Relaxed structures from a DFT study of InCl3 adsorbed on hydroxylated wurtzite ZnO(0001), with 5.6 bridging OH per nm²

They can include metastable forms and reference structures, such as a clean host or a free molecule. Learned potentials proposed many of the starting structures, and made any amorphous part.

A slab (Cl3H12InO54Zn48), relaxed in r2SCAN+rVV10 with the first 54 atoms held:
118
Lattice="11.174 0 0 -5.587 9.677 0 0 0 33" pbc="T T F"
H 0.863 1.576 5
H 6.45 1.576 5
H 0.863 4.802 5
H 6.45 4.801 5
H 0.863 8.027 5
H 6.45 8.027 5
O 0.86 1.577 5.964
O 6.447 1.577 5.964
O 3.672 3.197 5.997
O 9.259 3.197 5.997
O 0.86 4.803 5.964
O 6.447 4.803 5.964
O -1.915 6.423 5.997
O 3.672 6.423 5.997
O 0.86 8.028 5.964
O 6.447 8.029 5.964
O -1.915 9.648 5.997
O 3.672 9.649 5.997
Zn 4.475 1.585 6.592
Zn 10.062 1.585 6.592
Zn 1.898 3.19 6.626
Zn 7.486 3.19 6.626
Zn -1.112 4.81 6.592
Zn 4.475 4.81 6.592
Zn -3.688 6.416 6.626
Zn 1.899 6.416 6.626
Zn -1.112 8.036 6.592
Zn 4.475 8.036 6.592
Zn -3.688 9.642 6.626
Zn 1.898 9.642 6.626
O 4.606 1.587 8.586
O 10.193 1.587 8.586
O 1.752 3.179 8.559
O 7.339 3.179 8.559
O -0.981 4.812 8.586
O 4.606 4.812 8.586
O 1.752 6.405 8.559
O 7.339 6.405 8.559
O -0.981 8.038 8.586
O 4.606 8.038 8.586
O -3.836 9.63 8.559
O 1.752 9.63 8.559
Zn 3.638 3.2 9.166
Zn 9.225 3.2 9.166
Zn -1.949 6.425 9.166
Zn 3.638 6.425 9.166
Zn -1.949 9.651 9.166
Zn 3.638 9.651 9.166
Zn 0.864 1.565 9.272
Zn 6.451 1.565 9.272
Zn 0.864 4.791 9.272
Zn 6.451 4.79 9.272
Zn 0.864 8.016 9.272
Zn 6.451 8.016 9.272
O 9.168 3.203 11.116
O -1.968 6.447 11.129
O 3.583 6.37 11.139
O 3.618 9.62 11.114
O 0.858 1.608 11.201
O 3.598 3.14 11.155
O 0.887 4.804 11.219
O 6.454 4.852 11.236
O 0.89 8.003 11.235
O 6.456 8.029 11.204
O -1.969 9.64 11.159
O 6.46 1.6 11.25
Zn 10.13 1.585 11.681
Zn -1.023 4.813 11.685
Zn 4.541 4.763 11.732
Zn 4.553 7.988 11.691
Zn 4.562 1.56 11.81
Zn -1.006 8.031 11.777
Zn 7.373 3.243 11.9
Zn 7.408 6.463 11.924
Zn 1.803 9.632 11.859
Zn -3.835 9.663 11.857
Zn 1.769 3.194 11.951
Zn 1.786 6.388 11.979
O 10.041 1.567 13.595
O -1.075 4.798 13.593
O 4.522 7.914 13.615
O 4.537 4.642 13.681
O -0.958 8.055 13.736
O 1.689 0.022 13.803
O 4.615 1.487 13.812
O 1.857 9.647 13.836
O 1.735 3.187 13.925
O 7.36 3.347 13.917
O -3.711 6.55 13.914
O 1.802 6.361 13.995
Zn 9.285 3.199 14.331
Zn -2.034 9.572 14.283
Zn 3.755 9.572 14.278
Zn 6.499 1.63 14.37
Zn 3.61 3.086 14.408
Zn 6.345 4.98 14.406
Zn 3.723 6.304 14.373
Zn -1.815 6.418 14.429
Zn 0.876 8.053 14.505
Zn 0.625 1.578 14.562
Zn 0.63 4.767 14.628
Zn 6.279 8.074 14.563
O -0.356 3.083 15.699
O 5.348 6.285 15.665
O 5.283 9.574 15.654
O -0.479 6.075 15.896
O 6.865 1.597 16.33
O 0.618 8.552 16.41
H 7.607 0.993 16.461
H -0.809 5.571 16.646
H 5.267 6.093 16.604
Cl -2.517 9.178 16.598
H 5.219 9.513 16.611
Cl 4.042 2.868 16.7
H -0.446 2.989 16.651
H 0.153 7.727 16.655
In 5.251 0.587 17.239
Cl 5.38 0.577 19.564

A slab (Cl3H12InO54Zn48), relaxed in r2SCAN+rVV10 with the first 54 atoms held:
118
Lattice="11.174 0 0 -5.587 9.677 0 0 0 33" pbc="T T F"
H 0.863 1.576 5
H 6.45 1.576 5
H 0.863 4.802 5
H 6.45 4.801 5
H 0.863 8.027 5
H 6.45 8.027 5
O 0.86 1.577 5.964
O 6.447 1.577 5.964
O 3.672 3.197 5.997
O 9.259 3.197 5.997
O 0.86 4.803 5.964
O 6.447 4.803 5.964
O -1.915 6.423 5.997
O 3.672 6.423 5.997
O 0.86 8.028 5.964
O 6.447 8.029 5.964
O -1.915 9.648 5.997
O 3.672 9.649 5.997
Zn 4.475 1.585 6.592
Zn 10.062 1.585 6.592
Zn 1.898 3.19 6.626
Zn 7.486 3.19 6.626
Zn -1.112 4.81 6.592
Zn 4.475 4.81 6.592
Zn -3.688 6.416 6.626
Zn 1.899 6.416 6.626
Zn -1.112 8.036 6.592
Zn 4.475 8.036 6.592
Zn -3.688 9.642 6.626
Zn 1.898 9.642 6.626
O 4.606 1.587 8.586
O 10.193 1.587 8.586
O 1.752 3.179 8.559
O 7.339 3.179 8.559
O -0.981 4.812 8.586
O 4.606 4.812 8.586
O 1.752 6.405 8.559
O 7.339 6.405 8.559
O -0.981 8.038 8.586
O 4.606 8.038 8.586
O -3.836 9.63 8.559
O 1.752 9.63 8.559
Zn 3.638 3.2 9.166
Zn 9.225 3.2 9.166
Zn -1.949 6.425 9.166
Zn 3.638 6.425 9.166
Zn -1.949 9.651 9.166
Zn 3.638 9.651 9.166
Zn 0.864 1.565 9.272
Zn 6.451 1.565 9.272
Zn 0.864 4.791 9.272
Zn 6.451 4.79 9.272
Zn 0.864 8.016 9.272
Zn 6.451 8.016 9.272
O 9.177 0.005 11.146
O 3.59 3.196 11.129
O 9.177 3.156 11.146
O -1.971 6.389 11.122
O 3.616 6.448 11.122
O -1.997 9.641 11.129
O 6.434 1.575 11.21
O 0.896 4.835 11.229
O 6.464 4.779 11.213
O 0.877 8.049 11.213
O 6.483 7.993 11.23
O 0.876 1.575 11.265
Zn 4.546 1.581 11.744
Zn -1.025 4.768 11.688
Zn 4.557 4.814 11.687
Zn -1.03 8.024 11.687
Zn 4.562 8.07 11.688
Zn 10.144 1.581 11.812
Zn 1.792 3.217 11.914
Zn 7.345 3.161 11.946
Zn 7.397 6.361 11.907
Zn 1.811 6.467 11.908
Zn -3.795 9.611 11.914
Zn 1.758 9.666 11.946
O -0.993 4.687 13.621
O 4.506 4.862 13.607
O -1.081 7.974 13.607
O 4.594 8.149 13.62
O 4.445 1.579 13.663
O 10.199 1.579 13.802
O 7.31 0.008 13.91
O 7.31 3.147 13.91
O 1.772 3.296 13.941
O 7.457 6.28 13.9
O 1.871 6.552 13.9
O -3.815 9.537 13.941
Zn -1.812 6.324 14.314
Zn 3.775 6.512 14.315
Zn 0.88 1.578 14.407
Zn 3.696 3.239 14.354
Zn 9.196 3.179 14.359
Zn 0.787 4.965 14.398
Zn 6.374 7.868 14.398
Zn -1.891 9.597 14.354
Zn 3.609 9.656 14.359
Zn 6.249 4.75 14.564
Zn 0.661 8.083 14.564
Zn 6.214 1.578 14.729
O -0.202 6.309 15.638
O 5.384 6.527 15.638
O 5.213 3.283 15.68
O -0.374 9.553 15.68
O -1.662 3.378 16.331
O 3.922 9.458 16.33
H 5.191 3.221 16.639
H -0.315 6.125 16.575
H 5.271 6.716 16.575
H -0.396 9.616 16.639
Cl 1.045 1.576 16.711
H 8.68 3.711 16.692
H 3.088 9.128 16.69
Cl 7.201 1.58 17.392
In 9.742 1.579 17.414
Cl 10.166 1.581 19.707

A slab (H12O54Zn48), relaxed in r2SCAN+rVV10 with the first 54 atoms held:
114
Lattice="11.174 0 0 -5.587 9.677 0 0 0 29" pbc="T T F"
H 0.863 1.576 5
H 6.45 1.576 5
H 0.863 4.802 5
H 6.45 4.801 5
H 0.863 8.027 5
H 6.45 8.027 5
O 0.86 1.577 5.964
O 6.447 1.577 5.964
O 3.672 3.197 5.997
O 9.259 3.197 5.997
O 0.86 4.803 5.964
O 6.447 4.803 5.964
O -1.915 6.423 5.997
O 3.672 6.423 5.997
O 0.86 8.028 5.964
O 6.447 8.029 5.964
O -1.915 9.648 5.997
O 3.672 9.649 5.997
Zn 4.475 1.585 6.592
Zn 10.062 1.585 6.592
Zn 1.898 3.19 6.626
Zn 7.486 3.19 6.626
Zn -1.112 4.81 6.592
Zn 4.475 4.81 6.592
Zn -3.688 6.416 6.626
Zn 1.899 6.416 6.626
Zn -1.112 8.036 6.592
Zn 4.475 8.036 6.592
Zn -3.688 9.642 6.626
Zn 1.898 9.642 6.626
O 4.606 1.587 8.586
O 10.193 1.587 8.586
O 1.752 3.179 8.559
O 7.339 3.179 8.559
O -0.981 4.812 8.586
O 4.606 4.812 8.586
O 1.752 6.405 8.559
O 7.339 6.405 8.559
O -0.981 8.038 8.586
O 4.606 8.038 8.586
O -3.836 9.63 8.559
O 1.752 9.63 8.559
Zn 3.638 3.2 9.166
Zn 9.225 3.2 9.166
Zn -1.949 6.425 9.166
Zn 3.638 6.425 9.166
Zn -1.949 9.651 9.166
Zn 3.638 9.651 9.166
Zn 0.864 1.565 9.272
Zn 6.451 1.565 9.272
Zn 0.864 4.791 9.272
Zn 6.451 4.79 9.272
Zn 0.864 8.016 9.272
Zn 6.451 8.016 9.272
O -1.936 6.445 11.114
O 3.65 6.392 11.114
O 3.599 0.004 11.152
O 0.822 1.575 11.184
O 3.599 3.157 11.152
O 9.207 3.241 11.15
O 0.856 4.801 11.197
O 6.49 4.815 11.216
O 0.902 8.012 11.216
O 6.443 8.026 11.197
O 3.619 9.596 11.15
O 6.44 1.575 11.347
Zn 10.116 1.58 11.708
Zn 4.572 4.781 11.711
Zn -1.015 8.057 11.711
Zn -1.007 4.863 11.831
Zn 4.58 7.974 11.831
Zn 4.498 1.58 11.865
Zn 1.733 3.178 11.871
Zn 7.412 3.241 11.905
Zn 1.836 6.365 11.868
Zn 7.423 6.462 11.868
Zn -3.854 9.649 11.871
Zn 1.825 9.586 11.905
O 9.962 1.579 13.629
O 4.66 4.641 13.63
O -0.926 8.194 13.63
O 1.647 0.04 13.796
O 1.647 3.114 13.796
O -1.014 4.955 13.763
O 1.915 6.338 13.794
O -3.672 6.492 13.794
O 4.572 7.88 13.763
O 4.503 1.578 13.976
O 7.395 3.245 13.995
O 1.808 9.586 13.995
Zn 6.427 1.577 14.078
Zn -1.801 3.291 14.341
Zn 6.438 4.979 14.337
Zn 0.851 7.853 14.337
Zn 3.786 9.544 14.341
Zn 3.488 3.269 14.354
Zn -2.099 9.565 14.354
Zn 0.591 1.577 14.52
Zn 3.77 6.205 14.524
Zn -1.817 6.628 14.524
Zn 0.845 4.801 14.725
Zn 6.432 8.031 14.725
O -0.282 3.177 15.732
O 2.829 4.645 15.742
O 5.573 6.255 15.726
O -0.014 6.578 15.727
O -2.758 8.188 15.742
O 5.305 9.658 15.732
H 10.757 0.065 16.679
H -0.417 3.098 16.679
H 2.962 4.564 16.69
H 5.557 6.103 16.674
H -0.03 6.734 16.674
H -2.625 8.268 16.69
